Relaxed structures from a DFT study of CH2C(C)O adsorbed on Rh(111)

They can include metastable forms and reference structures, such as a clean host or a free molecule. Learned potentials proposed many of the starting structures, and made any amorphous part.

A slab (C3H2ORh64), relaxed in rev-vdW-DF2 with the first 32 atoms held:
70
Lattice="10.7803 0 0 -5.3901 9.336 0 0 0 22.5" pbc="T T F"
Rh 0 1.556 6
Rh 2.695 1.556 6
Rh 5.39 1.556 6
Rh 8.085 1.556 6
Rh -1.347 3.89 6
Rh 1.347 3.89 6
Rh 4.043 3.89 6
Rh 6.738 3.89 6
Rh -2.695 6.224 6
Rh 0 6.224 6
Rh 2.695 6.224 6
Rh 5.39 6.224 6
Rh -4.043 8.558 6
Rh -1.348 8.558 6
Rh 1.348 8.558 6
Rh 4.043 8.558 6
Rh 1.347 0.778 8.2
Rh 4.043 0.778 8.2
Rh 6.738 0.778 8.2
Rh 9.433 0.778 8.2
Rh 0 3.112 8.2
Rh 2.695 3.112 8.2
Rh 5.39 3.112 8.2
Rh 8.085 3.112 8.2
Rh -1.347 5.446 8.2
Rh 1.347 5.446 8.2
Rh 4.043 5.446 8.2
Rh 6.738 5.446 8.2
Rh -2.695 7.78 8.2
Rh 0 7.78 8.2
Rh 2.695 7.78 8.2
Rh 5.39 7.78 8.2
Rh 4.037 2.334 10.343
Rh -0.002 0.004 10.366
Rh 2.699 0.011 10.38
Rh 8.075 0.006 10.365
Rh 1.356 2.337 10.375
Rh 9.428 2.338 10.369
Rh 6.731 2.352 10.378
Rh -0.011 4.665 10.364
Rh 2.686 4.664 10.354
Rh 5.399 4.659 10.381
Rh 8.07 4.663 10.38
Rh -1.361 7 10.365
Rh 1.337 7.001 10.365
Rh 4.039 6.999 10.366
Rh 6.732 7.006 10.366
Rh -0.014 9.332 10.351
Rh 5.455 1.501 12.545
Rh 8.101 1.549 12.534
Rh 0.014 1.557 12.54
Rh -1.37 3.885 12.537
Rh 1.294 3.918 12.527
Rh 4.022 3.973 12.538
Rh -2.717 6.219 12.531
Rh -0.014 6.224 12.53
Rh 2.678 6.238 12.533
Rh 5.38 6.253 12.535
Rh -1.357 8.513 12.532
Rh 1.34 8.546 12.535
Rh -4.041 8.58 12.538
Rh 4.04 8.566 12.528
Rh 2.688 1.565 12.677
Rh 6.718 3.89 12.725
C 4.168 2.393 13.72
C 6.163 3.561 14.733
C 4.742 3.044 14.956
H 6.883 2.813 15.11
H 6.293 4.505 15.284
O 4.134 3.183 16

A slab (C3H2ORh64), relaxed in rev-vdW-DF2 with the first 32 atoms held:
70
Lattice="10.7803 0 0 -5.3901 9.336 0 0 0 22.5" pbc="T T F"
Rh 0 1.556 6
Rh 2.695 1.556 6
Rh 5.39 1.556 6
Rh 8.085 1.556 6
Rh -1.347 3.89 6
Rh 1.347 3.89 6
Rh 4.043 3.89 6
Rh 6.738 3.89 6
Rh -2.695 6.224 6
Rh 0 6.224 6
Rh 2.695 6.224 6
Rh 5.39 6.224 6
Rh -4.043 8.558 6
Rh -1.348 8.558 6
Rh 1.348 8.558 6
Rh 4.043 8.558 6
Rh 1.347 0.778 8.2
Rh 4.043 0.778 8.2
Rh 6.738 0.778 8.2
Rh 9.433 0.778 8.2
Rh 0 3.112 8.2
Rh 2.695 3.112 8.2
Rh 5.39 3.112 8.2
Rh 8.085 3.112 8.2
Rh -1.347 5.446 8.2
Rh 1.347 5.446 8.2
Rh 4.043 5.446 8.2
Rh 6.738 5.446 8.2
Rh -2.695 7.78 8.2
Rh 0 7.78 8.2
Rh 2.695 7.78 8.2
Rh 5.39 7.78 8.2
Rh -4.05 7.02 10.339
Rh -0.002 0.013 10.358
Rh 8.075 0.013 10.357
Rh 1.344 2.338 10.367
Rh 4.039 2.329 10.364
Rh 6.729 2.336 10.367
Rh -1.35 2.37 10.41
Rh -2.681 4.667 10.374
Rh -0.005 4.671 10.376
Rh 2.688 4.672 10.358
Rh 5.39 4.672 10.36
Rh -1.351 7.001 10.366
Rh 1.34 7.003 10.372
Rh 4.032 7.011 10.361
Rh -2.694 9.327 10.372
Rh -0.016 9.32 10.383
Rh 2.703 1.535 12.54
Rh 5.372 1.538 12.537
Rh -0.003 1.565 12.535
Rh 8.071 1.568 12.528
Rh 1.385 3.847 12.519
Rh 4.04 3.879 12.524
Rh 6.697 3.881 12.531
Rh -2.834 6.194 12.533
Rh 2.743 6.233 12.528
Rh 5.36 6.234 12.532
Rh -4.099 8.588 12.522
Rh 1.382 8.59 12.522
Rh 4.033 8.576 12.525
Rh 0.124 6.203 12.634
Rh -1.365 3.898 12.671
Rh -1.364 8.549 12.68
C -1.502 6.881 13.74
O -1.286 4.639 14.636
C -0.794 5.86 14.551
C 0.57 6.175 14.833
H 0.837 7.191 15.127
H 1.211 5.37 15.201

A slab (C3H2ORh64), relaxed in rev-vdW-DF2 with the first 32 atoms held:
70
Lattice="10.7803 0 0 -5.3901 9.336 0 0 0 22.5" pbc="T T F"
Rh 0 1.556 6
Rh 2.695 1.556 6
Rh 5.39 1.556 6
Rh 8.085 1.556 6
Rh -1.347 3.89 6
Rh 1.347 3.89 6
Rh 4.043 3.89 6
Rh 6.738 3.89 6
Rh -2.695 6.224 6
Rh 0 6.224 6
Rh 2.695 6.224 6
Rh 5.39 6.224 6
Rh -4.043 8.558 6
Rh -1.348 8.558 6
Rh 1.348 8.558 6
Rh 4.043 8.558 6
Rh 1.347 0.778 8.2
Rh 4.043 0.778 8.2
Rh 6.738 0.778 8.2
Rh 9.433 0.778 8.2
Rh 0 3.112 8.2
Rh 2.695 3.112 8.2
Rh 5.39 3.112 8.2
Rh 8.085 3.112 8.2
Rh -1.347 5.446 8.2
Rh 1.347 5.446 8.2
Rh 4.043 5.446 8.2
Rh 6.738 5.446 8.2
Rh -2.695 7.78 8.2
Rh 0 7.78 8.2
Rh 2.695 7.78 8.2
Rh 5.39 7.78 8.2
Rh 1.348 7.018 10.336
Rh -0.004 0.008 10.358
Rh 8.07 0.012 10.36
Rh 1.342 2.33 10.367
Rh 4.034 2.328 10.362
Rh 6.729 2.339 10.364
Rh -1.356 2.351 10.378
Rh -2.693 4.674 10.386
Rh -0.009 4.667 10.358
Rh 2.687 4.67 10.361
Rh 5.386 4.671 10.358
Rh -1.354 6.991 10.372
Rh 4.038 7.011 10.358
Rh 6.73 7.005 10.372
Rh -2.682 9.315 10.397
Rh -0.027 9.318 10.4
Rh 5.376 1.549 12.528
Rh -0.03 1.587 12.537
Rh 2.682 1.55 12.535
Rh 8.075 1.587 12.531
Rh 1.384 3.853 12.531
Rh 4.03 3.881 12.523
Rh 6.675 3.854 12.527
Rh 0.104 6.187 12.548
Rh 2.689 6.231 12.524
Rh 5.313 6.23 12.526
Rh -4.108 8.596 12.517
Rh 1.35 8.556 12.522
Rh 4.015 8.582 12.523
Rh -1.355 3.914 12.713
Rh -2.857 6.243 12.661
Rh -1.352 8.54 12.656
C -1.23 5.587 13.795
C -1.952 6.618 14.566
O -1.471 7.846 14.63
C -3.319 6.308 14.844
H 7.195 5.296 15.157
H -3.963 7.118 15.194

A slab (C3H2ORh64), relaxed in rev-vdW-DF2 with the first 32 atoms held:
70
Lattice="10.7803 0 0 -5.3901 9.336 0 0 0 22.5" pbc="T T F"
Rh 0 1.556 6
Rh 2.695 1.556 6
Rh 5.39 1.556 6
Rh 8.085 1.556 6
Rh -1.347 3.89 6
Rh 1.347 3.89 6
Rh 4.043 3.89 6
Rh 6.738 3.89 6
Rh -2.695 6.224 6
Rh 0 6.224 6
Rh 2.695 6.224 6
Rh 5.39 6.224 6
Rh -4.043 8.558 6
Rh -1.348 8.558 6
Rh 1.348 8.558 6
Rh 4.043 8.558 6
Rh 1.347 0.778 8.2
Rh 4.043 0.778 8.2
Rh 6.738 0.778 8.2
Rh 9.433 0.778 8.2
Rh 0 3.112 8.2
Rh 2.695 3.112 8.2
Rh 5.39 3.112 8.2
Rh 8.085 3.112 8.2
Rh -1.347 5.446 8.2
Rh 1.347 5.446 8.2
Rh 4.043 5.446 8.2
Rh 6.738 5.446 8.2
Rh -2.695 7.78 8.2
Rh 0 7.78 8.2
Rh 2.695 7.78 8.2
Rh 5.39 7.78 8.2
Rh 5.38 0.001 10.361
Rh 1.342 2.333 10.365
Rh 4.035 2.343 10.367
Rh 6.731 2.341 10.361
Rh 9.427 2.337 10.369
Rh -0.008 4.672 10.363
Rh 2.694 4.673 10.362
Rh 5.391 4.682 10.383
Rh 8.07 4.675 10.362
Rh -1.361 7.007 10.366
Rh 1.346 7.002 10.371
Rh 4.05 7.002 10.38
Rh 6.728 7.003 10.367
Rh -2.7 9.327 10.372
Rh 2.695 9.334 10.36
Rh 5.383 9.326 10.363
Rh -0.006 1.562 12.535
Rh 2.683 1.56 12.537
Rh 5.383 1.56 12.526
Rh 8.076 1.563 12.529
Rh -1.355 3.891 12.536
Rh 1.337 3.891 12.527
Rh 4.027 3.881 12.53
Rh 6.734 3.853 12.527
Rh -0.007 6.227 12.538
Rh 2.668 6.227 12.533
Rh -1.322 8.579 12.531
Rh 1.336 8.565 12.528
Rh 3.993 8.592 12.524
Rh -2.643 6.194 12.603
Rh -4.053 8.62 12.602
Rh 5.321 6.198 12.701
C -3.941 7.059 13.77
C 5.038 6.093 14.816
H 5.002 5.059 15.188
H 4.159 6.663 15.153
C 6.342 6.79 15.157
O -3.949 7.039 16.231

A slab (C3H2ORh64), relaxed in rev-vdW-DF2 with the first 32 atoms held:
70
Lattice="10.7803 0 0 -5.3901 9.336 0 0 0 22.5" pbc="T T F"
Rh 0 1.556 6
Rh 2.695 1.556 6
Rh 5.39 1.556 6
Rh 8.085 1.556 6
Rh -1.347 3.89 6
Rh 1.347 3.89 6
Rh 4.043 3.89 6
Rh 6.738 3.89 6
Rh -2.695 6.224 6
Rh 0 6.224 6
Rh 2.695 6.224 6
Rh 5.39 6.224 6
Rh -4.043 8.558 6
Rh -1.348 8.558 6
Rh 1.348 8.558 6
Rh 4.043 8.558 6
Rh 1.347 0.778 8.2
Rh 4.043 0.778 8.2
Rh 6.738 0.778 8.2
Rh 9.433 0.778 8.2
Rh 0 3.112 8.2
Rh 2.695 3.112 8.2
Rh 5.39 3.112 8.2
Rh 8.085 3.112 8.2
Rh -1.347 5.446 8.2
Rh 1.347 5.446 8.2
Rh 4.043 5.446 8.2
Rh 6.738 5.446 8.2
Rh -2.695 7.78 8.2
Rh 0 7.78 8.2
Rh 2.695 7.78 8.2
Rh 5.39 7.78 8.2
Rh -4.041 7.015 10.342
Rh 1.337 7.014 10.341
Rh 2.686 0.007 10.368
Rh 5.391 0.007 10.37
Rh 1.341 2.33 10.37
Rh 4.038 2.342 10.374
Rh 6.734 2.329 10.371
Rh 9.427 2.327 10.363
Rh -0.001 4.669 10.364
Rh 2.698 4.67 10.372
Rh 5.379 4.668 10.37
Rh 8.077 4.671 10.363
Rh -1.352 7.011 10.364
Rh 4.041 7.009 10.362
Rh 2.703 9.325 10.381
Rh 5.371 9.323 10.386
Rh -0.013 1.541 12.533
Rh 8.082 1.541 12.536
Rh 2.695 1.579 12.534
Rh 5.372 1.582 12.54
Rh -1.355 3.89 12.525
Rh 1.297 3.861 12.541
Rh 6.774 3.857 12.535
Rh -2.703 6.227 12.526
Rh -0.009 6.223 12.524
Rh -4.04 8.553 12.523
Rh -1.354 8.568 12.531
Rh 1.328 8.556 12.523
Rh 2.63 6.222 12.558
Rh 5.441 6.204 12.568
Rh 4.037 3.91 12.718
Rh 4.03 8.544 12.735
C 4.042 5.604 13.803
C 4.038 7.927 14.751
C 3.738 6.45 15.005
H 5.061 8.151 15.101
H 3.313 8.545 15.304
O 3.266 6.033 16.047
